Relaxed structures: P42/mnm MoO2(101) on R-3m Sr3V2O8(01-12)

3 cells of MoO2(101) on 2 of Sr3V2O8(01-12), with [10-1] along [2-1-10]; the film is strained by +1.0% and −0.5% in the plane and −0.1% along its normal. The learned potential PET-MAD placed the film on the substrate, for up to three pairs of terminations. DFT then relaxed up to 6 Å on each side of the interface, with the rest of the substrate held and the rest of the film rigid, and the same atoms of each slab alone.

The interface (30 Mo, 140 O, 30 Sr and 20 V atoms), relaxed in r2SCAN+rVV10:
220
Lattice="5.5787 0 0 0 14.8892 0 0 0 48" pbc="T T F"
O 2.357 3.592 7.081
O 2.357 11.036 7.081
Sr 0.085 2.872 7.73
Sr 0.085 10.316 7.73
O 2.166 6.242 7.852
O 2.166 13.687 7.852
V 2.667 4.714 8.307
V 2.667 12.159 8.307
O 4.34 4.606 8.857
O 4.34 12.051 8.857
O 4.301 1.289 9.124
O 4.301 8.733 9.124
O 1.394 1.445 9.242
O 1.394 8.89 9.242
Sr 0.251 6.611 9.435
Sr 0.251 14.056 9.435
O 1.555 4.329 9.6
O 1.555 11.774 9.6
V 2.867 1.159 10.057
V 2.867 8.603 10.057
O 2.736 7.092 10.834
O 2.736 14.536 10.834
Sr 0.032 2.866 11.081
Sr 0.032 10.311 11.081
O 2.986 2.357 11.28
O 2.986 9.801 11.28
O 5.513 5.377 11.621
O 5.513 12.822 11.621
Sr 2.804 4.875 11.864
Sr 2.804 12.32 11.864
O 0.037 0.682 12.094
O 0.037 8.126 12.094
V 0 6.603 12.821
V 0 14.047 12.821
O 1.395 3.368 13.479
O 4.183 3.368 13.479
O 1.395 10.813 13.479
O 4.183 10.813 13.479
Sr 2.789 1.174 13.64
Sr 2.789 8.618 13.64
O 1.395 6.424 13.8
O 4.183 6.424 13.8
O 1.395 13.869 13.8
O 4.183 13.869 13.8
V 0 3.189 14.459
V 0 10.634 14.459
O 0 1.658 15.194
O 0 9.102 15.194
Sr 2.789 4.953 15.399
Sr 2.789 12.397 15.399
O 0 4.414 15.658
O 0 11.859 15.658
O 2.789 0.024 15.977
O 2.789 7.469 15.977
Sr 0 6.93 16.236
Sr 0 14.374 16.236
O 2.789 2.78 16.441
O 2.789 10.225 16.441
V 2.789 1.248 17.176
V 2.789 8.693 17.176
O 1.394 5.458 17.835
O 4.185 5.458 17.835
O 1.394 12.903 17.835
O 4.185 12.903 17.835
Sr 0 3.264 17.995
Sr 0 10.709 17.995
O 1.394 1.07 18.156
O 4.185 1.07 18.156
O 1.394 8.514 18.156
O 4.185 8.514 18.156
V 2.789 5.28 18.814
V 2.789 12.724 18.814
O 2.789 3.748 19.549
O 2.789 11.193 19.549
Sr 0 7.043 19.754
Sr 0 14.488 19.754
O 2.789 6.504 20.014
O 2.789 13.949 20.014
O 0 2.114 20.332
O 0 9.559 20.332
Sr 2.789 1.576 20.592
Sr 2.789 9.02 20.592
O 0 4.87 20.797
O 0 12.315 20.797
V 0 3.339 21.532
V 0 10.783 21.532
O 1.395 0.104 22.191
O 4.183 0.104 22.191
O 1.395 7.549 22.191
O 4.183 7.549 22.191
Sr 2.789 5.354 22.351
Sr 2.789 12.799 22.351
O 1.395 3.16 22.512
O 4.183 3.16 22.512
O 1.395 10.605 22.512
O 4.183 10.605 22.512
V 0 7.37 23.17
V 0 14.815 23.17
O 5.565 13.247 23.772
O 5.529 5.87 23.949
Sr 2.777 9.077 23.999
Sr 2.754 1.608 24.12
O 0.088 8.634 24.316
O 0.03 1.087 24.473
O 2.624 11.695 24.724
O 2.842 4.014 24.756
O 2.686 6.708 24.771
Sr 5.546 11.149 24.949
Sr 5.458 3.649 25.031
O 2.938 14.414 25.352
V 2.734 5.359 25.819
V 2.676 12.853 26
O 3.957 9.351 26.265
Sr 0.031 7.297 26.36
O 1.23 5.077 26.604
O 4.202 5.29 26.703
O 1.19 9.634 26.799
O 1.185 12.748 26.838
Sr 5.255 0.013 26.92
O 4.076 12.494 26.914
O 4.078 2.291 26.951
O 1.409 2.037 27.413
O 2.415 7.333 27.403
V 2.682 8.961 27.35
V 2.907 2.126 28.201
Sr 5.301 10.93 28.291
Sr 5.531 4.336 28.517
O 3.216 0.239 28.65
O 3.266 9.505 28.887
O 2.835 3.796 28.96
O 4.468 1.991 29.757
O 1.393 6.038 30.134
O 4.267 6.312 30.1
O 1.405 1.201 30.239
O 1.436 11.146 30.302
O 4.249 11.486 30.415
Mo 2.966 0.172 30.558
Mo 2.876 4.99 30.556
Mo 0.085 7.359 30.786
Mo 2.929 10.072 30.75
Mo 0.148 2.388 30.986
Mo 0.218 12.505 30.987
O 1.894 13.629 31.148
O 1.831 8.524 31.306
O 4.62 8.937 31.323
O 4.667 14.117 31.263
O 1.673 3.563 31.357
O 4.54 4.007 31.4
O 3.056 1.079 32.325
O 2.977 5.963 32.406
O 0.188 6.43 32.474
O 2.906 10.899 32.546
O 0.185 1.471 32.596
O 0.127 11.423 32.569
Mo 4.615 4.985 33.233
Mo 1.861 7.419 33.205
Mo 1.861 2.505 33.277
Mo 4.616 9.907 33.26
Mo 1.821 12.387 33.255
Mo 4.597 14.873 33.268
O 3.418 3.575 33.813
O 0.617 3.883 33.798
O 3.432 8.485 33.783
O 0.646 8.853 33.779
O 3.415 13.464 33.778
O 0.622 13.834 33.773
O 1.417 6.374 34.832
O 4.179 1.048 34.863
O 1.427 1.407 34.851
O 4.2 6.036 34.857
O 4.182 10.975 34.871
O 1.394 11.358 34.862
Mo 2.992 2.478 35.431
Mo 0.202 4.96 35.431
Mo 2.992 7.441 35.431
Mo 0.202 9.923 35.431
Mo 2.992 12.405 35.431
Mo 0.202 14.886 35.431
O 4.664 3.453 36.162
O 1.875 3.981 36.168
O 4.664 8.416 36.162
O 1.875 8.944 36.168
O 4.664 13.379 36.162
O 1.875 13.907 36.168
O 0.221 0.979 37.212
O 3.009 1.494 37.21
O 0.221 5.942 37.212
O 3.009 6.457 37.21
O 0.221 10.905 37.212
O 3.009 11.42 37.21
Mo 1.899 0.058 37.955
Mo 4.687 2.411 37.954
Mo 1.899 5.021 37.955
Mo 4.687 7.374 37.954
Mo 1.899 9.984 37.955
Mo 4.687 12.337 37.954
O 0.69 3.547 38.503
O 3.479 3.886 38.498
O 0.69 8.51 38.503
O 3.479 8.849 38.498
O 0.69 13.473 38.503
O 3.479 13.812 38.498
O 1.532 1.086 39.677
O 4.319 1.384 39.669
O 1.532 6.049 39.677
O 4.319 6.347 39.669
O 1.532 11.012 39.677
O 4.319 11.31 39.669
Mo 0.281 2.631 40.117
Mo 3.069 4.797 40.114
Mo 0.281 7.594 40.117
Mo 3.069 9.76 40.114
Mo 0.281 12.557 40.117
Mo 3.069 14.723 40.114
O 1.854 3.595 40.842
O 4.645 3.839 40.841
O 1.854 8.558 40.842
O 4.645 8.802 40.841
O 1.854 13.521 40.842
O 4.645 13.765 40.841

The strained slab of P42/mnm MoO2(101) alone (30 Mo and 60 O atoms), relaxed in r2SCAN+rVV10:
90
Lattice="5.5787 0 0 0 14.8892 0 0 0 24" pbc="T T F"
O 1.426 1.149 6.731
O 4.215 1.286 6.73
O 1.427 6.113 6.731
O 4.214 6.25 6.73
O 1.426 11.075 6.731
O 4.215 11.212 6.73
Mo 2.833 0.075 7.265
Mo 0.044 2.36 7.265
Mo 2.833 5.038 7.265
Mo 0.044 7.323 7.265
Mo 2.833 10.001 7.264
Mo 0.044 12.286 7.265
O 1.896 3.487 7.869
O 4.685 3.91 7.87
O 1.897 8.45 7.869
O 4.686 8.873 7.87
O 1.896 13.414 7.869
O 4.686 13.836 7.87
O 2.954 0.971 8.984
O 0.164 1.464 8.984
O 2.954 5.934 8.983
O 0.164 6.428 8.984
O 2.954 10.897 8.983
O 0.165 11.39 8.984
Mo 1.836 2.461 9.727
Mo 4.626 4.936 9.727
Mo 1.836 7.424 9.727
Mo 4.626 9.899 9.727
Mo 1.836 12.387 9.727
Mo 4.626 14.862 9.727
O 3.43 3.517 10.271
O 0.64 3.881 10.271
O 3.429 8.48 10.271
O 0.64 8.844 10.271
O 3.429 13.443 10.271
O 0.64 13.807 10.271
O 4.19 1.039 11.346
O 1.4 1.395 11.346
O 4.19 6.002 11.346
O 1.4 6.358 11.346
O 4.19 10.965 11.346
O 1.4 11.321 11.346
Mo 2.987 2.458 11.911
Mo 0.197 4.94 11.911
Mo 2.987 7.421 11.911
Mo 0.197 9.903 11.911
Mo 2.987 12.384 11.911
Mo 0.197 14.866 11.911
O 4.659 3.433 12.642
O 1.87 3.961 12.648
O 4.659 8.396 12.642
O 1.87 8.924 12.648
O 4.659 13.359 12.642
O 1.87 13.887 12.648
O 0.216 0.959 13.692
O 3.004 1.473 13.69
O 0.216 5.922 13.692
O 3.004 6.436 13.69
O 0.216 10.885 13.692
O 3.004 11.399 13.69
Mo 1.894 0.037 14.435
Mo 4.682 2.391 14.434
Mo 1.894 5 14.435
Mo 4.682 7.354 14.434
Mo 1.894 9.963 14.435
Mo 4.682 12.317 14.434
O 0.685 3.527 14.983
O 3.474 3.866 14.979
O 0.685 8.49 14.983
O 3.474 8.829 14.979
O 0.685 13.453 14.983
O 3.474 13.792 14.979
O 4.314 1.364 16.149
O 4.314 6.327 16.149
O 4.314 11.29 16.149
O 1.527 1.065 16.157
O 1.527 6.028 16.157
O 1.527 10.991 16.157
Mo 0.276 2.611 16.597
Mo 3.064 4.777 16.595
Mo 0.276 7.574 16.597
Mo 3.064 9.74 16.595
Mo 0.276 12.537 16.597
Mo 3.064 14.703 16.595
O 1.849 3.575 17.322
O 4.64 3.819 17.321
O 1.849 8.538 17.322
O 4.64 8.782 17.321
O 1.849 13.501 17.322
O 4.64 13.745 17.321
